Relaxed surfaces of Mo6MgO12 (R-3)

Miller indices refer to the conventional cell with roughly a = 10.4 Å, c = 7.1 Å. A slab's termination, or an adsorbate's site, needn't be the most stable one. Unless it was free, the lattice is the bulk crystal's, which may come from another functional.

A (21-31) slab (4 Mg, 24 Mo and 48 O atoms), relaxed in r2SCAN with the first 28 atoms held:
76
Lattice="6.4373 0 0 -0.9919 11.4369 0 0 0 26.6258" pbc="T T F"
Mo 2.518 1.473 11.235
Mg 3.63 10.721 11.211
O 3.244 6.004 11.334
O 1.171 8.2 11.689
O 4.439 1.216 11.89
Mo 5.197 6.001 11.862
O 5.51 10.267 11.907
Mo 3.258 7.831 12.066
O 2.565 3.199 12.289
O 0.483 5.679 12.57
O 3.147 9.687 12.92
O 2.057 0.73 13.201
Mo 0.373 7.535 13.424
O 0.184 2.714 13.601
O 4.558 5.099 13.583
Mo 4.871 9.365 13.629
O 2.459 7.166 13.801
O 0.386 9.362 14.156
Mo 2.104 2.456 14.255
Mg 0 4.645 14.279
Mo 4.333 6.834 14.302
O 5.059 11.365 14.401
O 3.978 2.124 14.756
Mo 0.575 11.361 14.929
O 1.88 4.191 14.974
O -0.184 6.576 14.957
Mo 6.065 1.755 15.133
O 4.38 8.56 15.356
O 4.651 8.352 6.901
O 3.164 4.188 7.248
O -0.351 5.614 7.691
O 1.851 1.338 7.803
O 2.841 10.34 7.809
Mg 1.734 5.708 7.971
O 1.275 7.669 8.089
Mo 4.794 10.128 8.062
Mo 4.548 4.454 8.276
Mo 5.762 7.488 8.296
O 3.777 6.472 8.424
Mo 3.274 8.406 8.382
O 5.804 3.021 8.524
Mo 3.289 0.676 8.884
Mo 1.471 2.632 9.163
O 5.208 0.369 9.266
O -0.371 9.467 9.297
O 1.522 4.546 9.536
O 5.806 6.709 10.142
Mo 4.923 2.188 10.244
O 3.71 8.741 10.371
O 1.755 11.107 10.408
O 0.59 1.795 10.628
Mo 3.082 4.046 10.605
O 5.044 4.006 11.063
Mo -0.684 8.539 11.146
O 2.294 10.947 15.687
O 5.891 3.547 16.004
O 3.922 6.104 16.236
Mo 3.155 1.341 16.43
Mo 1.199 3.14 16.684
O -0.107 10.483 16.749
O 1.961 8.095 16.847
O 5.253 0.941 16.941
Mo 4.019 8.07 17.228
O 3.202 3.173 17.282
Mg 1.803 10.052 17.416
Mo 3.414 5.035 17.626
O 5.782 7.502 17.656
O 1.445 5.05 17.836
Mo 0.411 0.51 17.894
Mo 1.078 6.938 18.013
O 2.478 0.48 18.062
O 3.613 9.404 18.223
O 0.691 2.35 18.322
O 4.396 5.198 18.971
O 5.42 11.235 19.353
O 1.418 7.543 19.533

A (21-31) slab (4 Mg, 24 Mo and 48 O atoms), relaxed in r2SCAN with the first 28 atoms held:
76
Lattice="6.4373 0 0 -0.9919 11.4369 0 0 0 26.6258" pbc="T T F"
Mo 2.518 1.473 11.235
Mg 3.63 10.721 11.211
O 3.244 6.004 11.334
O 1.171 8.2 11.689
O 4.439 1.216 11.89
Mo 5.197 6.001 11.862
O 5.51 10.267 11.907
Mo 3.258 7.831 12.066
O 2.565 3.199 12.289
O 0.483 5.679 12.57
O 3.147 9.687 12.92
O 2.057 0.73 13.201
Mo 0.373 7.535 13.424
O 0.184 2.714 13.601
O 4.558 5.099 13.583
Mo 4.871 9.365 13.629
O 2.459 7.166 13.801
O 0.386 9.362 14.156
Mo 2.104 2.456 14.255
Mg 0 4.645 14.279
Mo 4.333 6.834 14.302
O 5.059 11.365 14.401
O 3.978 2.124 14.756
Mo 0.575 11.361 14.929
O 1.88 4.191 14.974
O -0.184 6.576 14.957
Mo 6.065 1.755 15.133
O 4.38 8.56 15.356
O 4.563 8.307 6.843
O 3.14 4.177 7.244
O -0.383 5.592 7.679
O 1.861 1.324 7.802
O 2.825 10.33 7.793
Mg 1.698 5.694 7.944
O 1.228 7.651 8.009
Mo 4.789 10.067 8.022
Mo 4.531 4.438 8.268
Mo 5.715 7.496 8.253
O 3.768 6.461 8.426
Mo 3.244 8.406 8.374
O 5.797 3.006 8.518
Mo 3.291 0.653 8.888
Mo 1.476 2.625 9.155
O 5.205 0.342 9.27
O -0.381 9.398 9.295
O 1.517 4.542 9.527
O 5.774 6.761 10.134
Mo 4.922 2.18 10.236
O 3.712 8.731 10.374
O 1.746 11.099 10.415
O 0.59 1.79 10.62
Mo 3.081 4.045 10.593
O 5.045 4.009 11.052
Mo -0.678 8.536 11.169
O 2.295 10.95 15.685
O 5.89 3.549 16.004
O 3.926 6.098 16.232
Mo 3.156 1.343 16.429
Mo 1.197 3.143 16.684
O -0.108 10.485 16.749
O 1.951 8.11 16.801
O 5.253 0.942 16.941
Mo 4.014 8.057 17.227
O 3.201 3.173 17.284
Mg 1.806 10.053 17.412
Mo 3.415 5.035 17.626
O -0.65 7.5 17.651
O 1.445 5.062 17.822
Mo 0.411 0.51 17.895
Mo 1.091 6.957 17.989
O 2.477 0.481 18.061
O 3.603 9.384 18.228
O 0.69 2.352 18.321
O 4.39 5.207 18.975
O 5.417 11.234 19.353
O 1.428 7.571 19.507

A (21-31) slab (4 Mg, 24 Mo and 48 O atoms), relaxed in r2SCAN:
76
Lattice="6.4373 0 0 -0.9919 11.4369 0 0 0 26.4985" pbc="T T F"
O 0.127 5.371 6.561
O 0.316 1.52 7.625
O 3.008 8.13 7.655
O 1.099 10.075 7.905
Mo 0.68 5.341 8.135
O 4.48 3.159 8.226
O 2.635 5.467 8.399
Mg 1.832 0.528 8.525
Mo 2.993 9.812 8.628
Mo 0.146 2.824 8.791
O 0.488 7.33 8.812
Mo 3.126 3.768 9.117
O 4.863 9.591 9.109
O 3.726 0.185 9.216
Mo 2.481 7.399 9.306
O 1.931 2.367 9.458
Mo 0.485 9.184 9.518
O -0.139 4.637 9.787
O 4.179 7.094 10.111
O 0.379 11.064 10.258
O 5.745 2.219 10.572
O 3.757 4.145 10.894
Mo 4.053 8.972 10.897
Mo 2.116 10.781 11.042
O 1.8 6.487 11.083
O -0.326 8.594 11.265
O 4.062 10.828 11.537
Mo 5.804 3.962 11.695
Mo 1.536 8.238 11.747
Mg 3.653 6.146 11.848
O 3.262 1.318 11.853
O 1.214 3.551 12.127
Mo 5.211 1.415 12.256
O 5.491 5.622 12.445
O 3.457 8.074 12.444
Mo 3.255 3.151 12.692
O 1.581 10.013 12.752
O 0.473 1.061 13.099
O 3.157 5.015 13.399
O 1.058 7.5 13.747
Mo 0.375 2.925 13.807
O 4.577 0.455 14.054
O -0.819 9.439 14.054
Mo 4.856 4.661 14.243
O 2.416 2.526 14.372
O 0.368 4.758 14.645
Mg 5.423 11.367 14.651
Mo 4.264 2.115 14.804
Mo 1.102 9.276 14.752
O 5.014 6.685 14.962
O 2.965 8.919 15.233
O 0.838 11.026 15.415
Mo 0.523 6.732 15.457
O -0.126 1.931 15.605
Mo 5.023 8.541 15.601
O 4.323 3.857 15.927
O 2.26 6.449 16.241
O 4.897 10.419 16.388
O 3.77 1.439 16.712
O 1.699 3.71 17.04
Mo 2.153 8.329 16.98
Mo 0.157 10.114 17.192
O -0.096 5.892 17.282
Mo 0.504 2.309 17.381
O 4.212 7.922 17.389
Mo 3.484 3.252 17.707
O 2.151 10.183 17.686
Mo -0.355 7.702 17.87
Mg 1.798 5.548 17.973
O 0.995 0.609 18.099
O 5.587 2.917 18.272
Mo 2.95 0.735 18.364
O 1.54 7.438 18.593
O -0.37 9.383 18.844
O 3.315 4.557 18.874
O 3.503 0.705 19.938

A (12-32) slab (5 Mg, 30 Mo and 60 O atoms), relaxed in r2SCAN:
95
Lattice="7.7141 0 0 3.0294 11.7689 0 0 0 26.9183" pbc="T T F"
O 3.631 10.592 6.921
O 5.983 8.438 7.346
O 2.048 0.655 7.572
Mo 5.397 10.259 7.777
O 8.888 6.176 8.126
Mg 7.645 7.657 8.051
O 3.317 8.078 8.131
Mo 0.025 0.023 8.18
O 4.55 1.895 8.477
O 7.006 3.611 8.476
Mo 4.896 7.343 8.543
O 6.929 10.797 8.536
Mo 2.621 1.79 8.905
O 3.774 5.869 9.148
O 2.032 3.548 9.234
O 0.653 1.247 9.453
Mo 8.241 4.909 9.523
O 6.538 6.446 9.464
O 9.766 10.905 9.529
Mo 5.102 0.231 9.629
Mo 6.036 2.658 9.73
Mo 2.202 7.1 9.65
O 8.375 8.234 9.763
O 3.375 1.056 10.449
O 4.718 3.641 10.373
Mo 3.067 4.794 10.627
O 4.747 10.697 10.809
O 7.497 3.57 10.947
O 6.123 1.224 11.015
O 3.217 8.142 10.964
Mg 7.726 0.104 11.095
Mo 7.644 6.899 11.21
O 7.457 10.712 11.508
O 6.039 8.258 11.691
O 4.048 5.777 11.93
O 2.568 3.554 12.073
Mo 4.453 9.363 12.15
Mo 8.624 4.534 12.177
Mo 5.84 11.703 12.176
Mo 2.378 6.877 12.297
O 1.198 0.91 12.492
O 8.562 8.082 12.514
O 2.777 10.467 12.537
O 7.175 5.671 12.796
Mo 6.991 9.491 12.978
O 5.663 3.425 13.315
O 3.962 0.972 13.422
Mg 3.857 4.514 13.459
O 3.752 8.056 13.496
O 2.052 5.603 13.603
Mo 3.752 11.305 13.94
O 8.253 3.357 14.122
O 6.866 0.946 14.404
O 6.516 8.117 14.426
O 7.967 10.33 14.382
Mo 5.336 2.151 14.621
Mo 6.804 4.494 14.742
Mo 4.904 9.093 14.742
O 5.146 5.474 14.845
Mo 6.291 11.433 14.768
O 3.666 3.251 14.988
O 1.676 0.77 15.227
O 3.287 10.085 15.41
Mo 7.785 2.128 15.709
Mg 7.702 8.924 15.823
O 9.305 7.804 15.903
O 4.497 0.886 15.954
O 7.931 5.457 15.971
O 5.997 10.1 16.109
Mo 4.647 4.233 16.291
O 2.996 5.387 16.545
O 4.339 7.972 16.469
O 7.054 0.794 17.155
Mo 1.678 6.369 17.188
Mo 5.512 1.928 17.268
Mo 2.612 8.797 17.289
Mo 7.187 4.119 17.395
O 8.692 9.891 17.389
O 1.176 2.582 17.454
O 7.061 7.781 17.465
O 5.682 5.48 17.684
O 3.94 3.159 17.77
Mo 5.093 7.237 18.014
Mo 2.819 1.685 18.375
O 8.422 5.416 18.442
O 3.164 7.133 18.441
O 3.814 9.999 18.382
Mo 7.69 9.005 18.738
O 4.397 0.95 18.787
O 6.541 2.851 18.792
Mg 7.783 1.37 18.868
Mo 5.346 10.537 19.141
O 5.666 8.373 19.347
O 1.731 0.59 19.572
O 7.112 10.205 19.997
